Relaxed structures from a DFT study of interstitial Li at the single Shockley stacking fault (3,1) on (0001) in SiC (P63mc); 4H polytype

They can include metastable forms, forms that only their symmetry keeps from distorting, and reference structures, such as a clean host or a free molecule. Many lattices were held, and may come from another functional. Learned potentials proposed many of the starting structures, and made any amorphous part.

A periodic cell with the fault and a point defect at one site (144 C, 1 Li and 144 Si atoms, charge +1), relaxed in r2SCAN:
289
Lattice="9.2277 -5.3276 0 0 10.6552 0 -1.538 -0.8879 30.2142" pbc="T T T"
Si 4.615 -2.663 -0.002
Si 7.691 -2.663 -0.002
Si 0.001 0.001 -0.002
Si 3.077 0.001 -0.002
Si 6.152 0.001 -0.002
Si 1.539 2.664 -0.002
Si 4.615 2.664 -0.002
Si 7.69 2.664 -0.002
Si 0.001 5.328 -0.002
Si 3.077 5.328 -0.002
Si 6.153 5.328 -0.002
Si 1.539 7.992 -0.002
C 4.615 -2.663 1.893
C 7.691 -2.663 1.893
C 0.002 0.001 1.893
C 3.077 0.001 1.894
C 6.152 0.001 1.893
C 1.539 2.664 1.894
C 4.615 2.664 1.894
C 7.691 2.665 1.893
C 0.001 5.328 1.893
C 3.077 5.328 1.893
C 6.153 5.328 1.893
C 1.539 7.992 1.893
Si 7.691 -4.439 2.511
Si 3.077 -1.775 2.512
Si 6.153 -1.775 2.511
Si 1.539 0.889 2.512
Si 4.615 0.889 2.512
Si 7.691 0.889 2.511
Si 0.001 3.552 2.512
Si 3.077 3.552 2.512
Si 6.153 3.552 2.512
Si 1.539 6.216 2.511
Si 4.615 6.216 2.511
Si 0.001 8.88 2.511
C 7.691 -4.439 4.402
C 3.077 -1.775 4.403
C 6.153 -1.775 4.402
C 1.539 0.889 4.404
C 4.615 0.889 4.404
C 7.69 0.888 4.402
C 0.001 3.552 4.403
C 3.077 3.552 4.404
C 6.152 3.552 4.403
C 1.539 6.216 4.402
C 4.615 6.216 4.402
C 0.001 8.88 4.402
Si 6.153 -3.551 5.024
Si 1.539 -0.887 5.027
Si 4.615 -0.887 5.027
Si 7.691 -0.888 5.026
Si 0.001 1.776 5.027
Si 3.077 1.776 5.029
Si 6.153 1.776 5.027
Si 1.539 4.44 5.027
Si 4.615 4.44 5.027
Si 7.69 4.44 5.026
Si 0.001 7.104 5.024
Si 3.077 7.105 5.026
C 6.152 -3.552 6.92
C 1.538 -0.888 6.927
C 4.615 -0.888 6.927
C 7.691 -0.889 6.925
C 0 1.776 6.927
C 3.076 1.776 6.932
C 6.152 1.776 6.927
C 1.539 4.44 6.927
C 4.614 4.44 6.927
C 7.689 4.439 6.925
C 0 7.104 6.92
C 3.076 7.105 6.925
Si 7.687 -4.44 7.536
Si 3.076 -1.775 7.542
Si 6.154 -1.778 7.536
Si 1.537 0.887 7.543
Si 4.615 0.887 7.543
Si 7.693 0.888 7.536
Si 0.001 3.552 7.542
Si 3.076 3.553 7.543
Si 6.152 3.551 7.542
Si 1.537 6.218 7.536
Si 4.615 6.218 7.536
Si -0.001 8.877 7.536
C 7.683 -4.441 9.429
C 3.076 -1.774 9.439
C 6.155 -1.782 9.43
C 1.533 0.885 9.443
C 4.618 0.885 9.443
C 7.696 0.887 9.429
C 0.001 3.551 9.439
C 3.076 3.556 9.443
C 6.15 3.55 9.439
C 1.535 6.221 9.429
C 4.616 6.221 9.429
C -0.004 8.874 9.429
Si -0.017 -0.01 10.036
Si 6.168 -0.01 10.037
Si 3.075 5.346 10.036
Si 4.616 -2.66 10.059
Si 7.692 -2.668 10.059
Si 3.075 -0.001 10.061
Si 1.537 2.664 10.061
Si 4.614 2.664 10.061
Si 7.687 2.66 10.059
Si 0.004 5.327 10.059
Si 6.147 5.327 10.059
Si 1.535 7.995 10.059
C -0.063 -0.037 11.936
C 6.214 -0.036 11.936
C 3.076 5.399 11.936
C 4.619 -2.65 11.959
C 7.699 -2.676 11.959
C 3.075 0.014 11.971
C 1.55 2.656 11.971
C 4.601 2.657 11.971
C 7.68 2.651 11.959
C 0.015 5.325 11.96
C 6.136 5.325 11.959
C 1.532 8.005 11.96
Si 1.415 0.817 12.533
Si 4.736 0.817 12.533
Si 3.076 3.693 12.533
Si 7.662 -4.444 12.589
Si 3.076 -1.774 12.591
Si 6.168 -1.798 12.589
Si 7.716 0.884 12.589
Si 0.002 3.55 12.591
Si 6.149 3.55 12.592
Si 1.527 6.24 12.589
Si 4.624 6.24 12.589
Si -0.017 8.857 12.589
Li 3.075 1.775 13.224
C 7.69 -4.441 14.474
C 3.076 -1.777 14.476
C 6.153 -1.775 14.474
C 1.548 0.893 14.467
C 4.604 0.894 14.467
C 7.69 0.886 14.475
C 3.076 3.54 14.467
C -0.001 3.552 14.476
C 6.152 3.552 14.476
C 1.539 6.216 14.475
C 4.612 6.216 14.475
C -0.001 8.88 14.475
Si 6.152 -3.552 15.11
Si 1.539 -0.892 15.108
Si 4.612 -0.892 15.108
Si 7.69 -0.888 15.11
Si -0.003 1.779 15.108
Si 6.155 1.779 15.108
Si 1.533 4.44 15.108
Si 4.618 4.44 15.108
Si 7.69 4.439 15.11
Si 0 7.103 15.11
Si 3.076 7.103 15.11
Si 3.076 1.776 15.259
C 6.152 -3.552 16.991
C 1.539 -0.886 16.993
C 4.613 -0.886 16.993
C 7.689 -0.888 16.992
C 0.002 1.776 16.992
C 6.15 1.776 16.993
C 1.539 4.438 16.993
C 4.613 4.438 16.993
C 7.69 4.44 16.992
C 0 7.103 16.991
C 3.076 7.103 16.992
C 3.076 1.776 17.067
Si 4.614 -2.665 17.629
Si 7.688 -2.663 17.629
Si -0.001 0 17.631
Si 6.153 -0.001 17.631
Si 7.691 2.664 17.629
Si -0.001 5.329 17.629
Si 3.076 5.329 17.631
Si 6.153 5.329 17.629
Si 1.538 7.99 17.629
Si 3.076 -0.02 17.654
Si 1.521 2.674 17.653
Si 4.631 2.674 17.653
C 4.614 -2.664 19.517
C 7.69 -2.664 19.517
C 0.001 0 19.518
C 3.076 -0.004 19.53
C 6.152 0 19.518
C 1.534 2.666 19.53
C 4.618 2.666 19.53
C 7.69 2.664 19.517
C 0 5.328 19.517
C 3.076 5.327 19.518
C 6.152 5.328 19.517
C 1.538 7.991 19.517
Si 6.152 -3.552 20.152
Si 1.535 -0.89 20.158
Si 4.617 -0.89 20.158
Si 7.69 -0.888 20.152
Si -0.003 1.775 20.157
Si 3.076 1.776 20.158
Si 6.156 1.775 20.158
Si 1.537 4.443 20.158
Si 4.615 4.443 20.158
Si 7.69 4.44 20.152
Si 0 7.103 20.152
Si 3.076 7.104 20.152
C 6.152 -3.552 22.04
C 1.537 -0.889 22.043
C 4.615 -0.889 22.043
C 7.69 -0.888 22.04
C -0.001 1.775 22.043
C 3.076 1.776 22.043
C 6.153 1.775 22.043
C 1.538 4.441 22.043
C 4.614 4.441 22.043
C 7.689 4.439 22.04
C 0 7.103 22.04
C 3.076 7.104 22.041
Si 4.614 -2.665 22.67
Si 7.689 -2.664 22.67
Si -0.001 -0.001 22.67
Si 3.076 -0.001 22.67
Si 6.153 -0.001 22.67
Si 1.537 2.664 22.67
Si 4.614 2.664 22.67
Si 7.69 2.664 22.67
Si -0.001 5.328 22.67
Si 3.076 5.329 22.67
Si 6.152 5.328 22.67
Si 1.537 7.991 22.67
C 4.614 -2.664 24.552
C 7.689 -2.664 24.552
C 0 0 24.553
C 3.076 0 24.552
C 6.152 0 24.552
C 1.538 2.664 24.552
C 4.614 2.664 24.552
C 7.69 2.664 24.552
C -0.001 5.328 24.552
C 3.076 5.328 24.552
C 6.152 5.328 24.552
C 1.538 7.991 24.552
Si 7.69 -4.44 25.184
Si 3.076 -1.776 25.184
Si 6.152 -1.776 25.184
Si 1.538 0.888 25.184
Si 4.614 0.888 25.184
Si 7.69 0.888 25.185
Si 0 3.552 25.184
Si 3.076 3.552 25.184
Si 6.152 3.552 25.184
Si 1.538 6.216 25.184
Si 4.614 6.215 25.184
Si 0 8.879 25.184
C 7.69 -4.439 27.075
C 3.076 -1.776 27.075
C 6.152 -1.776 27.075
C 1.538 0.888 27.075
C 4.614 0.888 27.075
C 7.69 0.888 27.075
C 0 3.552 27.075
C 3.076 3.552 27.075
C 6.152 3.552 27.075
C 1.538 6.216 27.075
C 4.614 6.216 27.075
C 0 8.88 27.075
Si 4.614 -2.664 27.698
Si 7.69 -2.664 27.698
Si 0 0 27.698
Si 3.076 0 27.698
Si 6.152 0 27.698
Si 1.538 2.664 27.698
Si 4.614 2.664 27.698
Si 7.69 2.664 27.698
Si 0 5.328 27.698
Si 3.076 5.328 27.698
Si 6.152 5.328 27.698
Si 1.538 7.992 27.698
C 4.615 -2.663 29.585
C 7.691 -2.663 29.585
C 0.001 0.001 29.585
C 3.077 0.001 29.585
C 6.152 0 29.585
C 1.539 2.664 29.585
C 4.614 2.664 29.585
C 7.691 2.664 29.585
C 0.001 5.328 29.585
C 3.077 5.328 29.585
C 6.153 5.328 29.585
C 1.539 7.992 29.585

A periodic cell with the fault and a point defect at one site (144 C, 1 Li and 144 Si atoms, charge +1), relaxed in r2SCAN:
289
Lattice="9.2277 -5.3276 0 0 10.6552 0 -1.538 -0.8879 30.2142" pbc="T T T"
C 4.614 -2.663 1.89
C 7.685 -2.646 1.88
C 0.001 0.001 1.881
C 3.094 -0.003 1.879
C 6.153 0.001 1.888
C 1.544 2.682 1.879
C 4.615 2.665 1.889
C 7.678 2.651 1.879
C 0.001 5.328 1.889
C 3.077 5.329 1.888
C 6.135 5.325 1.879
C 1.551 7.979 1.879
Si 7.631 -4.405 2.46
Si 3.08 -1.777 2.511
Si 6.145 -1.767 2.512
Si 1.598 0.923 2.459
Si 4.625 0.891 2.512
Si 7.687 0.879 2.512
Si 0.001 3.557 2.511
Si 3.084 3.561 2.512
Si 6.149 3.551 2.511
Si 1.542 6.206 2.512
Si 4.604 6.218 2.512
Si 0.001 8.812 2.459
Li 0.002 0.001 3.768
C 7.686 -4.436 4.404
C 3.094 -1.785 4.403
C 6.158 -1.775 4.402
C 1.543 0.891 4.404
C 4.612 0.884 4.402
C 7.688 0.893 4.402
C 6.135 3.542 4.403
C 0.001 3.572 4.403
C 3.071 3.552 4.402
C 1.541 6.221 4.402
C 4.617 6.212 4.402
C 0.001 8.875 4.404
Si 6.145 -3.547 5.042
Si 4.624 -0.889 5.043
Si 7.687 -0.878 5.043
Si 3.084 1.781 5.042
Si 6.146 1.768 5.043
Si 4.604 4.439 5.043
Si 1.542 4.45 5.043
Si 0 7.096 5.042
Si 3.083 7.096 5.043
Si 1.597 -0.921 5.088
Si 0.001 1.844 5.088
Si 7.632 4.407 5.088
C 6.153 -3.552 6.93
C 4.615 -0.889 6.932
C 7.69 -0.886 6.932
C 3.075 1.775 6.93
C 6.15 1.775 6.932
C 1.538 4.442 6.932
C 4.612 4.438 6.932
C 0 7.105 6.93
C 3.078 7.103 6.932
C 1.544 -0.891 6.95
C 0 1.783 6.95
C 7.684 4.436 6.95
Si 7.684 -4.437 7.571
Si 3.086 -1.782 7.574
Si 6.153 -1.775 7.564
Si 1.543 0.891 7.571
Si 4.614 0.886 7.564
Si 7.688 0.889 7.564
Si 6.141 3.546 7.574
Si 0 3.563 7.574
Si 3.074 3.553 7.564
Si 1.539 6.217 7.564
Si 4.614 6.214 7.564
Si 0 8.873 7.571
C 7.689 -4.44 9.447
C 3.078 -1.778 9.449
C 6.152 -1.777 9.444
C 1.538 0.888 9.447
C 4.613 0.887 9.444
C 7.69 0.888 9.444
C 0 3.554 9.449
C 3.075 3.551 9.444
C 6.149 3.55 9.45
C 1.538 6.216 9.444
C 4.614 6.215 9.444
C 0 8.879 9.447
Si 4.616 -2.665 10.083
Si 7.689 -2.663 10.083
Si 0 0 10.083
Si 3.077 -0.001 10.083
Si 6.152 0 10.081
Si 1.538 2.665 10.083
Si 4.611 2.662 10.083
Si 7.688 2.663 10.083
Si 0 5.33 10.083
Si 3.076 5.327 10.081
Si 6.15 5.327 10.084
Si 1.539 7.99 10.083
C 4.614 -2.665 11.97
C 7.69 -2.664 11.97
C 0 0 11.969
C 3.076 0 11.97
C 6.151 0 11.968
C 1.538 2.664 11.97
C 4.613 2.663 11.97
C 7.689 2.663 11.97
C 0 5.328 11.97
C 3.076 5.327 11.968
C 6.151 5.327 11.97
C 1.538 7.991 11.97
Si 7.69 -4.44 12.598
Si 3.076 -1.777 12.597
Si 6.152 -1.776 12.598
Si 1.538 0.888 12.598
Si 4.614 0.887 12.598
Si 7.689 0.887 12.597
Si 0 3.552 12.598
Si 3.075 3.552 12.598
Si 6.151 3.551 12.598
Si 1.538 6.215 12.598
Si 4.613 6.215 12.598
Si 0 8.879 12.598
C 7.689 -4.44 14.48
C 3.076 -1.776 14.48
C 6.152 -1.776 14.48
C 1.538 0.888 14.481
C 4.613 0.887 14.48
C 7.689 0.888 14.48
C 0 3.551 14.481
C 3.075 3.552 14.48
C 6.151 3.551 14.48
C 1.538 6.215 14.48
C 4.614 6.215 14.481
C 0 8.879 14.48
Si 6.152 -3.552 15.108
Si 1.538 -0.888 15.108
Si 4.614 -0.888 15.108
Si 7.689 -0.888 15.108
Si 0 1.776 15.108
Si 3.076 1.776 15.108
Si 6.151 1.775 15.108
Si 1.538 4.44 15.108
Si 4.613 4.439 15.108
Si 7.689 4.439 15.108
Si 0 7.103 15.108
Si 3.076 7.103 15.108
C 6.152 -3.552 16.993
C 1.538 -0.888 16.993
C 4.614 -0.888 16.993
C 7.69 -0.888 16.993
C 0 1.776 16.993
C 3.076 1.776 16.993
C 6.152 1.776 16.993
C 1.538 4.44 16.993
C 4.614 4.44 16.993
C 7.69 4.44 16.993
C 0 7.104 16.993
C 3.076 7.103 16.993
Si 4.614 -2.664 17.623
Si 7.69 -2.664 17.623
Si 0 0 17.623
Si 3.076 0 17.623
Si 6.152 0 17.623
Si 1.538 2.664 17.623
Si 4.614 2.664 17.623
Si 7.69 2.664 17.623
Si 0 5.328 17.623
Si 3.076 5.328 17.623
Si 6.152 5.327 17.623
Si 1.538 7.991 17.623
C 4.614 -2.664 19.514
C 7.69 -2.664 19.515
C 0 0 19.515
C 3.076 0 19.515
C 6.152 0 19.514
C 1.538 2.664 19.515
C 4.614 2.664 19.515
C 7.69 2.664 19.515
C 0 5.328 19.514
C 3.076 5.328 19.515
C 6.152 5.328 19.515
C 1.538 7.992 19.514
Si 6.152 -3.552 20.141
Si 1.538 -0.888 20.141
Si 4.614 -0.888 20.141
Si 7.69 -0.888 20.141
Si 0 1.776 20.142
Si 3.076 1.776 20.141
Si 6.152 1.776 20.141
Si 1.538 4.44 20.141
Si 4.614 4.44 20.141
Si 7.69 4.44 20.142
Si 0 7.104 20.141
Si 3.076 7.104 20.141
C 6.151 -3.552 22.036
C 1.537 -0.888 22.036
C 4.613 -0.888 22.035
C 7.689 -0.888 22.035
C 0 1.776 22.036
C 3.076 1.776 22.035
C 6.151 1.776 22.035
C 1.538 4.44 22.035
C 4.613 4.44 22.036
C 7.689 4.44 22.036
C 0 7.104 22.035
C 3.075 7.104 22.035
Si 4.613 -2.664 22.655
Si 7.689 -2.664 22.655
Si 0 0 22.655
Si 3.075 0 22.655
Si 6.151 0 22.655
Si 1.538 2.664 22.655
Si 4.613 2.664 22.655
Si 7.689 2.664 22.655
Si -0.001 5.328 22.655
Si 3.075 5.328 22.655
Si 6.151 5.328 22.655
Si 1.537 7.992 22.655
C 4.613 -2.664 24.545
C 7.689 -2.664 24.546
C -0.001 0 24.546
C 3.075 0.001 24.545
C 6.151 0 24.545
C 1.537 2.664 24.545
C 4.613 2.664 24.546
C 7.689 2.664 24.546
C -0.001 5.328 24.545
C 3.075 5.328 24.545
C 6.151 5.328 24.546
C 1.537 7.992 24.545
Si 7.689 -4.44 25.17
Si 3.075 -1.775 25.169
Si 6.151 -1.776 25.169
Si 1.537 0.888 25.17
Si 4.613 0.888 25.169
Si 7.689 0.888 25.17
Si -0.001 3.552 25.169
Si 3.075 3.552 25.169
Si 6.151 3.552 25.17
Si 1.537 6.216 25.169
Si 4.613 6.216 25.17
Si -0.001 8.88 25.17
C 7.689 -4.439 27.069
C 3.075 -1.775 27.067
C 6.151 -1.776 27.067
C 1.538 0.889 27.069
C 4.614 0.888 27.067
C 7.69 0.888 27.069
C 0 3.552 27.067
C 3.076 3.553 27.067
C 6.152 3.552 27.069
C 1.537 6.216 27.067
C 4.613 6.216 27.069
C 0 8.88 27.069
Si 4.613 -2.662 27.682
Si 7.69 -2.662 27.681
Si 0 0.001 27.683
Si 3.077 0.001 27.682
Si 6.152 -0.001 27.682
Si 1.539 2.665 27.682
Si 4.613 2.664 27.681
Si 7.69 2.664 27.683
Si 0 5.327 27.682
Si 3.074 5.329 27.682
Si 6.151 5.329 27.683
Si 1.539 7.992 27.681
C 4.613 -2.662 29.576
C 7.69 -2.661 29.576
C 0.002 0.002 29.581
C 3.079 0.002 29.576
C 6.152 -0.001 29.576
C 1.54 2.666 29.576
C 4.612 2.664 29.576
C 7.69 2.663 29.581
C 0.001 5.326 29.576
C 3.074 5.33 29.576
C 6.151 5.329 29.581
C 1.54 7.991 29.576
Si 3.077 -3.551 30.202
Si 6.151 -3.544 30.193
Si -1.537 -0.887 30.191
Si 1.546 -0.889 30.193
Si 4.614 -0.887 30.202
Si 0.002 1.784 30.193
Si 3.075 1.776 30.202
Si 6.147 1.772 30.193
Si -1.537 4.442 30.202
Si 1.538 4.441 30.202
Si 4.607 4.438 30.193
Si 0.006 7.099 30.192

A periodic cell with the fault and a point defect at one site (144 C, 1 Li and 144 Si atoms, charge +1), relaxed in r2SCAN:
289
Lattice="9.2277 -5.3276 0 0 10.6552 0 -1.538 -0.8879 30.2142" pbc="T T T"
Si 4.617 -2.661 0
Si 7.682 -2.647 -0.003
Si 6.168 0.005 -0.003
Si 9.222 -0.01 -0.003
Si 1.539 2.671 -0.001
Si 4.624 2.682 -0.003
Si 7.689 2.666 0
Si 3.084 5.317 -0.003
Li 1.544 -0.888 1.1
C 4.63 -2.668 1.895
C 7.694 -2.661 1.891
C -0.001 0.006 1.886
C 3.081 0.006 1.887
C 6.15 0.001 1.891
C 1.539 2.685 1.894
C 4.611 2.667 1.891
C 7.676 2.659 1.894
C 0 5.336 1.891
C 3.078 5.336 1.891
C 6.156 5.329 1.891
C 1.539 7.991 1.887
Si 7.686 -4.433 2.525
Si 6.161 -1.772 2.525
Si 4.621 0.896 2.525
Si 7.686 0.885 2.525
Si -0.003 3.564 2.525
Si 3.08 3.564 2.525
Si 6.144 3.555 2.525
Si 1.539 6.213 2.525
Si 4.62 6.213 2.525
Si 3.125 -1.8 2.561
Si 1.539 0.947 2.56
Si -0.047 8.856 2.56
C 7.692 -4.436 4.405
C 3.08 -1.774 4.42
C 6.154 -1.772 4.407
C 1.539 0.896 4.42
C 4.613 0.891 4.406
C 7.689 0.891 4.407
C 0 3.557 4.407
C 3.077 3.557 4.407
C 6.151 3.556 4.407
C 1.538 6.221 4.406
C 4.615 6.219 4.407
C -0.003 8.881 4.419
Si 6.152 -3.548 5.045
Si 1.538 -0.884 5.048
Si 7.69 -0.884 5.046
Si 6.152 1.78 5.045
Si 1.538 4.444 5.045
Si 4.614 4.444 5.046
Si 4.621 -0.882 5.051
Si -0.005 1.785 5.051
Si 3.082 1.785 5.051
Si 7.683 4.446 5.05
Si -0.002 7.101 5.051
Si 3.078 7.101 5.051
C 6.152 -3.548 6.932
C 1.537 -0.884 6.932
C 4.615 -0.884 6.934
C 7.689 -0.884 6.933
C -0.001 1.78 6.934
C 3.077 1.78 6.934
C 6.151 1.78 6.932
C 1.538 4.444 6.932
C 4.613 4.443 6.933
C 7.688 4.444 6.934
C -0.001 7.106 6.934
C 3.075 7.106 6.934
Si 7.688 -4.435 7.564
Si 3.076 -1.772 7.563
Si 6.152 -1.772 7.563
Si 1.538 0.892 7.563
Si 4.614 0.892 7.564
Si 7.688 0.891 7.563
Si 0 3.557 7.563
Si 3.076 3.557 7.563
Si 6.15 3.555 7.563
Si 1.537 6.218 7.564
Si 4.614 6.219 7.563
Si -0.001 8.883 7.563
C 7.689 -4.436 9.444
C 3.075 -1.773 9.443
C 6.151 -1.773 9.443
C 1.537 0.891 9.443
C 4.614 0.891 9.444
C 7.689 0.891 9.444
C -0.001 3.555 9.443
C 3.075 3.555 9.444
C 6.151 3.555 9.443
C 1.537 6.218 9.444
C 4.613 6.219 9.443
C -0.001 8.883 9.443
Si 4.613 -2.661 10.078
Si 7.689 -2.66 10.078
Si -0.001 0.003 10.077
Si 3.075 0.003 10.077
Si 6.151 0.003 10.078
Si 1.537 2.667 10.078
Si 4.613 2.667 10.078
Si 7.689 2.667 10.078
Si -0.001 5.331 10.078
Si 3.075 5.331 10.078
Si 6.151 5.331 10.078
Si 1.537 7.995 10.078
C 4.613 -2.661 11.967
C 7.689 -2.661 11.967
C 0 0.003 11.966
C 3.075 0.003 11.966
C 6.151 0.003 11.967
C 1.537 2.667 11.966
C 4.613 2.667 11.967
C 7.689 2.667 11.967
C -0.001 5.331 11.967
C 3.075 5.331 11.967
C 6.151 5.331 11.967
C 1.538 7.995 11.966
Si 7.689 -4.436 12.592
Si 3.075 -1.773 12.592
Si 6.151 -1.773 12.593
Si 1.538 0.891 12.592
Si 4.613 0.891 12.593
Si 7.689 0.891 12.593
Si 0 3.555 12.593
Si 3.075 3.555 12.593
Si 6.151 3.555 12.593
Si 1.537 6.219 12.593
Si 4.613 6.219 12.593
Si 0 8.883 12.593
C 7.69 -4.436 14.478
C 3.076 -1.773 14.478
C 6.152 -1.773 14.478
C 1.538 0.891 14.478
C 4.614 0.891 14.478
C 7.69 0.891 14.478
C 0 3.555 14.478
C 3.076 3.555 14.478
C 6.152 3.555 14.478
C 1.538 6.219 14.478
C 4.614 6.219 14.478
C 0 8.883 14.478
Si 6.152 -3.548 15.103
Si 1.538 -0.885 15.103
Si 4.614 -0.885 15.103
Si 7.69 -0.885 15.103
Si 0 1.779 15.103
Si 3.076 1.779 15.103
Si 6.152 1.779 15.103
Si 1.538 4.443 15.103
Si 4.614 4.443 15.103
Si 7.69 4.443 15.103
Si 0 7.107 15.103
Si 3.076 7.107 15.103
C 6.152 -3.548 16.991
C 1.538 -0.884 16.991
C 4.614 -0.884 16.991
C 7.69 -0.885 16.991
C 0 1.779 16.991
C 3.076 1.779 16.991
C 6.152 1.779 16.991
C 1.538 4.443 16.991
C 4.614 4.443 16.991
C 7.69 4.443 16.991
C 0 7.107 16.991
C 3.076 7.107 16.991
Si 4.614 -2.66 17.619
Si 7.69 -2.66 17.619
Si 0 0.003 17.618
Si 3.076 0.004 17.618
Si 6.152 0.003 17.619
Si 1.538 2.667 17.619
Si 4.614 2.667 17.619
Si 7.69 2.667 17.619
Si 0 5.331 17.619
Si 3.076 5.331 17.619
Si 6.152 5.331 17.618
Si 1.538 7.995 17.619
C 4.615 -2.66 19.513
C 7.691 -2.66 19.513
C 0.001 0.004 19.513
C 3.077 0.004 19.513
C 6.153 0.004 19.513
C 1.539 2.667 19.513
C 4.615 2.667 19.513
C 7.691 2.667 19.513
C 0.001 5.331 19.513
C 3.077 5.331 19.513
C 6.153 5.331 19.513
C 1.539 7.995 19.513
Si 6.152 -3.548 20.137
Si 1.539 -0.884 20.137
Si 4.615 -0.884 20.137
Si 7.691 -0.884 20.137
Si 0.001 1.779 20.137
Si 3.077 1.779 20.137
Si 6.153 1.78 20.137
Si 1.539 4.443 20.137
Si 4.615 4.443 20.137
Si 7.691 4.443 20.137
Si 0.001 7.107 20.138
Si 3.077 7.107 20.137
C 6.152 -3.548 22.034
C 1.539 -0.884 22.034
C 4.614 -0.884 22.034
C 7.691 -0.884 22.034
C 0 1.78 22.034
C 3.077 1.78 22.034
C 6.152 1.78 22.034
C 1.538 4.443 22.034
C 4.614 4.444 22.034
C 7.69 4.444 22.034
C 0.001 7.107 22.035
C 3.076 7.107 22.034
Si 4.614 -2.659 22.651
Si 7.69 -2.66 22.651
Si 0 0.004 22.651
Si 3.076 0.004 22.652
Si 6.153 0.004 22.651
Si 1.539 2.667 22.651
Si 4.614 2.668 22.651
Si 7.69 2.668 22.651
Si 0 5.331 22.652
Si 3.076 5.331 22.651
Si 6.152 5.332 22.652
Si 1.538 7.995 22.651
C 4.613 -2.659 24.544
C 7.689 -2.661 24.544
C 0 0.003 24.545
C 3.077 0.004 24.546
C 6.153 0.003 24.544
C 1.539 2.666 24.544
C 4.614 2.668 24.544
C 7.69 2.667 24.545
C 0 5.33 24.546
C 3.075 5.331 24.544
C 6.151 5.332 24.545
C 1.538 7.995 24.545
Si 7.69 -4.436 25.167
Si 3.076 -1.773 25.167
Si 6.152 -1.773 25.168
Si 1.538 0.891 25.167
Si 4.617 0.893 25.164
Si 7.69 0.891 25.167
Si 0 3.551 25.164
Si 3.076 3.555 25.168
Si 6.152 3.555 25.167
Si 1.538 6.219 25.167
Si 4.611 6.22 25.164
Si 0 8.883 25.167
C 7.689 -4.437 27.069
C 3.075 -1.771 27.069
C 6.152 -1.772 27.069
C 1.539 0.89 27.069
C 4.621 0.896 27.062
C 7.692 0.891 27.069
C 0 3.547 27.062
C 3.076 3.555 27.069
C 6.153 3.557 27.069
C 1.536 6.219 27.069
C 4.607 6.223 27.063
C 0 8.883 27.069
Si 4.613 -2.658 27.685
Si 7.689 -2.662 27.685
Si 0 0.003 27.681
Si 3.087 0.01 27.666
Si 6.154 0.003 27.684
Si 1.54 2.666 27.685
Si 4.615 2.67 27.685
Si 7.691 2.668 27.681
Si 0 5.318 27.666
Si 3.074 5.331 27.685
Si 6.141 5.338 27.666
Si 1.537 7.996 27.682
C 4.609 -2.654 29.579
C 7.688 -2.667 29.579
C 0.001 -0.004 29.589
C 3.116 0.027 29.559
C 6.161 0.005 29.579
C 1.541 2.66 29.579
C 4.62 2.674 29.579
C 7.698 2.672 29.59
C 0.001 5.287 29.559
C 3.069 5.334 29.579
C 6.114 5.354 29.56
C 1.531 8 29.59
Si 7.615 -6.167 30.156
Si 1.616 -0.838 30.155
Si 4.599 4.445 30.211
Si 0 7.018 30.154
